Relaxed structures: Pmc21 AlInN2(010) [wurtzite (10-10)] on R-3m AgInO2(11-20)

4 cells of AlInN2(010) on 2 of AgInO2(11-20), with [100] along [1-10-1]; the film is strained by +1.2% and +0.1% in the plane and −0.3% along its normal. The learned potential PET-MAD placed the film on the substrate, for up to three pairs of terminations. DFT then relaxed up to 6 Å on each side of the interface, with the rest of the substrate held and the rest of the film rigid, and the same atoms of each slab alone.

The interface (28 Ag, 32 Al, 60 In, 64 N and 56 O atoms), relaxed in r2SCAN+rVV10:
240
Lattice="1.8911 6.3041 0 -11.3466 0 0 0 0 57.6" pbc="T T F"
O -8.693 2.076 6.838
O -3.019 2.076 6.838
O -6.436 4.204 6.825
O -0.763 4.204 6.825
In -10.401 3.139 6.966
In -4.728 3.139 6.966
Ag -6.616 6.292 7.031
Ag -0.943 6.292 7.031
In -7.564 3.145 8.369
In -1.891 3.145 8.369
O -5.722 2.046 8.519
O -0.048 2.046 8.519
O -9.408 4.245 8.512
O -3.735 4.245 8.512
Ag -9.455 6.298 8.631
Ag -3.781 6.298 8.631
O -8.51 2.082 10.089
O -2.836 2.082 10.089
In -10.4 3.149 10.121
In -4.727 3.149 10.121
O -6.617 4.217 10.085
O -0.943 4.217 10.085
Ag -6.614 6.302 10.113
Ag -0.941 6.302 10.113
Ag -5.673 0 11.727
Ag 0 0 11.727
O -5.673 2.075 11.727
O 0 2.075 11.727
In -7.564 3.152 11.727
In -1.891 3.152 11.727
O -9.456 4.23 11.727
O -3.782 4.23 11.727
Ag -8.51 0 13.365
Ag -2.837 0 13.365
O -8.51 2.075 13.365
O -2.837 2.075 13.365
In -4.728 3.152 13.365
In 0.946 3.152 13.365
O -6.619 4.23 13.365
O -0.946 4.23 13.365
Ag -5.673 0 15.003
Ag 0 0 15.003
O -5.673 2.075 15.003
O 0 2.075 15.003
In -7.564 3.152 15.003
In -1.891 3.152 15.003
O -9.456 4.23 15.003
O -3.782 4.23 15.003
Ag -8.51 0 16.641
Ag -2.837 0 16.641
O -8.51 2.075 16.641
O -2.837 2.075 16.641
In -4.728 3.152 16.641
In 0.946 3.152 16.641
O -6.619 4.23 16.641
O -0.946 4.23 16.641
Ag -5.673 0 18.278
Ag 0 0 18.278
O -5.673 2.075 18.278
O 0 2.075 18.278
In -7.564 3.152 18.278
In -1.891 3.152 18.278
O -9.456 4.23 18.278
O -3.782 4.23 18.278
Ag -8.51 0 19.916
Ag -2.837 0 19.916
O -8.51 2.075 19.916
O -2.837 2.075 19.916
In -4.728 3.152 19.916
In 0.946 3.152 19.916
O -6.619 4.23 19.916
O -0.946 4.23 19.916
Ag -5.673 0 21.554
Ag 0 0 21.554
O -5.673 2.075 21.554
O 0 2.075 21.554
In -7.564 3.152 21.554
In -1.891 3.152 21.554
O -9.456 4.23 21.554
O -3.782 4.23 21.554
Ag -8.51 0 23.192
Ag -2.837 0 23.192
O -8.51 2.075 23.192
O -2.837 2.075 23.192
In -4.728 3.152 23.192
In 0.946 3.152 23.192
O -6.619 4.23 23.192
O -0.946 4.23 23.192
Ag 0 0.018 24.634
Ag -3.802 6.281 24.646
O -5.684 2.051 24.79
O 0.007 2.09 24.813
In -1.89 3.149 24.823
In -7.565 3.157 24.848
O -9.454 4.246 24.804
O -3.791 4.209 24.827
O -2.843 2.05 26.439
Ag -6.555 6.298 26.41
O -8.497 2.087 26.479
In -4.767 3.089 26.476
In -10.371 3.189 26.484
O -6.623 4.209 26.486
O -0.963 4.208 26.476
Ag -0.915 6.281 26.455
Ag -9.273 6.287 27.43
Ag -3.717 6.226 27.455
O 0.033 2.011 27.964
In -1.921 3.102 28.047
O -3.816 4.188 28.039
O -5.686 1.98 28.056
O -9.466 4.275 28.096
In -7.583 3.124 28.21
N -7.916 1.508 29.978
In 0.42 2.309 30.044
In -4.798 3.949 29.953
N -6.9 4.45 29.954
In 1.218 5.425 29.967
N -0.764 6.145 29.995
In -5.841 0.895 30.051
N -1.675 3.002 30.115
Al -6.952 6.261 30.734
Al -2.677 1.519 30.862
Al -1.728 4.783 30.863
N -10.659 0.444 30.989
Al -7.892 3.14 30.984
N -3.553 5.326 31.007
N -4.464 2.149 31.053
N -9.7 3.668 31.094
N -6.161 6.051 32.489
N -1.89 1.317 32.582
N -7.082 2.897 32.641
N -0.962 4.484 32.588
Al -0.094 0.738 32.716
Al -5.266 2.377 32.75
Al -4.347 5.525 32.712
Al 0.835 3.916 32.763
N -5.258 0.639 33.58
N -10.464 2.167 33.576
N -4.3 3.806 33.582
N -9.509 5.334 33.59
In -8.367 1.533 33.651
In -2.212 3.133 33.652
In -7.403 4.738 33.658
In -1.271 6.294 33.663
In -5.763 0.776 35.678
In 0.383 2.352 35.678
In -4.818 3.928 35.678
In 1.328 5.504 35.678
N -7.862 1.408 35.762
N -1.716 2.983 35.762
N -6.917 4.56 35.762
N -0.771 6.136 35.762
Al -2.698 1.564 36.618
Al -7.899 3.14 36.618
Al -1.753 4.716 36.618
Al -6.953 6.292 36.618
N -10.654 0.546 36.766
N -4.508 2.122 36.766
N -9.708 3.698 36.766
N -3.562 5.274 36.766
N -1.906 1.332 38.312
N -7.106 2.909 38.312
N -0.96 4.484 38.312
N -6.161 6.061 38.312
Al -0.097 0.776 38.461
Al -5.298 2.352 38.461
Al 0.848 3.928 38.461
Al -4.352 5.504 38.461
N -5.261 0.62 39.318
N -10.461 2.196 39.318
N -4.316 3.772 39.318
N -9.516 5.348 39.318
In -8.363 1.563 39.402
In -2.217 3.139 39.402
In -7.417 4.715 39.402
In -1.271 6.291 39.402
In -5.763 0.776 41.421
In 0.383 2.352 41.421
In -4.818 3.928 41.421
In 1.328 5.504 41.421
N -7.862 1.408 41.505
N -1.716 2.983 41.505
N -6.917 4.56 41.505
N -0.771 6.136 41.505
Al -2.698 1.564 42.362
Al -7.899 3.14 42.362
Al -1.753 4.716 42.362
Al -6.953 6.292 42.362
N -10.654 0.546 42.509
N -4.508 2.122 42.509
N -9.708 3.698 42.509
N -3.562 5.274 42.509
N -1.906 1.332 44.055
N -7.106 2.909 44.055
N -0.96 4.484 44.055
N -6.161 6.061 44.055
Al -0.097 0.776 44.204
Al -5.298 2.352 44.204
Al 0.848 3.928 44.204
Al -4.352 5.504 44.204
N -5.261 0.62 45.061
In -8.363 1.563 45.146
N -10.461 2.196 45.061
In -2.217 3.139 45.146
N -4.316 3.772 45.061
In -7.417 4.715 45.146
N -9.516 5.348 45.061
In -1.271 6.291 45.146
In -5.745 0.768 47.17
N -7.845 1.408 47.236
In 0.401 2.344 47.17
N -1.699 2.984 47.236
In -4.799 3.92 47.17
N -6.9 4.56 47.236
In 1.347 5.496 47.17
N -0.754 6.136 47.236
Al -2.696 1.566 48.041
Al -7.896 3.142 48.041
Al -1.75 4.718 48.041
Al -6.951 6.295 48.041
N -10.645 0.536 48.252
N -4.499 2.112 48.252
N -9.699 3.688 48.252
N -3.553 5.264 48.252
N -1.91 1.328 49.784
N -7.111 2.904 49.784
N -0.965 4.48 49.784
N -6.165 6.056 49.784
Al -0.101 0.778 50.016
Al -5.301 2.354 50.016
Al 0.845 3.93 50.016
Al -4.355 5.506 50.016
In -3.355 0.045 50.622
In -8.556 1.621 50.622
In -2.41 3.197 50.622
In -7.61 4.773 50.622
N -5.304 0.635 50.788
N -10.504 2.211 50.788
N -4.358 3.787 50.788
N -9.559 5.363 50.788

The strained slab of Pmc21 AlInN2(010) [wurtzite (10-10)] alone (32 Al, 32 In and 64 N atoms), relaxed in r2SCAN+rVV10:
128
Lattice="1.8911 6.3041 0 -11.3466 0 0 0 0 34.56" pbc="T T F"
N -7.9 1.427 6.907
N -1.754 3.003 6.907
N -6.954 4.579 6.907
N -0.808 6.155 6.907
In -5.943 0.832 7.043
In 0.203 2.408 7.044
In -4.998 3.984 7.044
In 1.148 5.56 7.043
Al -2.697 1.569 7.664
Al -7.897 3.145 7.664
Al -1.751 4.721 7.664
Al -6.952 6.296 7.664
N -10.655 0.543 7.902
N -4.509 2.119 7.902
N -9.709 3.695 7.902
N -3.563 5.271 7.902
N -1.902 1.328 9.438
N -7.102 2.904 9.438
N -0.956 4.48 9.438
N -6.157 6.056 9.438
Al -0.101 0.783 9.636
Al -5.302 2.359 9.636
Al 0.844 3.935 9.636
Al -4.356 5.511 9.636
N -5.252 0.625 10.451
In -8.351 1.561 10.511
N -10.452 2.202 10.451
In -2.205 3.137 10.511
N -4.306 3.777 10.451
In -7.405 4.713 10.511
N -9.507 5.354 10.451
In -1.259 6.289 10.511
In -5.766 0.78 12.547
In 0.38 2.356 12.547
In -4.821 3.932 12.547
In 1.325 5.508 12.547
N -7.865 1.411 12.631
N -1.719 2.988 12.631
N -6.92 4.564 12.631
N -0.774 6.14 12.631
Al -2.701 1.568 13.488
Al -7.902 3.144 13.488
Al -1.756 4.72 13.488
Al -6.956 6.296 13.488
N -10.657 0.55 13.635
N -4.511 2.126 13.635
N -9.711 3.702 13.635
N -3.565 5.278 13.635
N -1.908 1.336 15.18
N -7.109 2.913 15.18
N -0.963 4.489 15.18
N -6.163 6.064 15.18
Al -0.1 0.78 15.33
Al -5.301 2.356 15.33
Al 0.845 3.932 15.33
Al -4.355 5.508 15.33
N -5.264 0.624 16.187
N -10.464 2.2 16.187
N -4.318 3.776 16.187
N -9.519 5.351 16.187
In -8.365 1.567 16.271
In -2.219 3.143 16.271
In -7.42 4.719 16.271
In -1.274 6.295 16.271
In -5.766 0.78 18.29
In 0.38 2.356 18.29
In -4.821 3.932 18.29
In 1.325 5.508 18.29
N -7.865 1.411 18.374
N -1.719 2.988 18.374
N -6.92 4.564 18.374
N -0.774 6.14 18.374
Al -2.701 1.568 19.231
Al -7.902 3.144 19.231
Al -1.756 4.72 19.231
Al -6.956 6.296 19.231
N -10.657 0.55 19.378
N -4.511 2.126 19.378
N -9.711 3.702 19.378
N -3.565 5.278 19.378
N -1.908 1.336 20.924
N -7.109 2.913 20.924
N -0.963 4.489 20.924
N -6.163 6.064 20.924
Al -0.1 0.78 21.073
Al -5.301 2.356 21.073
Al 0.845 3.932 21.073
Al -4.355 5.508 21.073
N -5.264 0.624 21.93
N -10.464 2.2 21.93
N -4.318 3.776 21.93
N -9.519 5.351 21.93
In -8.365 1.567 22.015
In -2.219 3.143 22.015
In -7.42 4.719 22.015
In -1.274 6.295 22.015
In -5.748 0.771 24.039
In 0.398 2.348 24.039
In -4.802 3.924 24.039
In 1.344 5.5 24.039
N -7.848 1.412 24.105
N -1.702 2.988 24.105
N -6.903 4.564 24.105
N -0.756 6.14 24.105
Al -2.699 1.57 24.91
Al -7.899 3.146 24.91
Al -1.753 4.723 24.91
Al -6.954 6.298 24.91
N -10.647 0.54 25.121
N -4.501 2.116 25.121
N -9.702 3.692 25.121
N -3.556 5.268 25.121
N -1.913 1.332 26.653
N -7.113 2.908 26.653
N -0.967 4.484 26.653
N -6.168 6.06 26.653
Al -0.103 0.782 26.885
Al -5.304 2.358 26.885
Al 0.842 3.934 26.885
Al -4.358 5.51 26.885
In -3.358 0.049 27.491
In -8.559 1.625 27.491
In -2.413 3.201 27.491
In -7.613 4.777 27.491
N -5.306 0.639 27.656
N -10.507 2.215 27.656
N -4.361 3.791 27.656
N -9.561 5.367 27.656
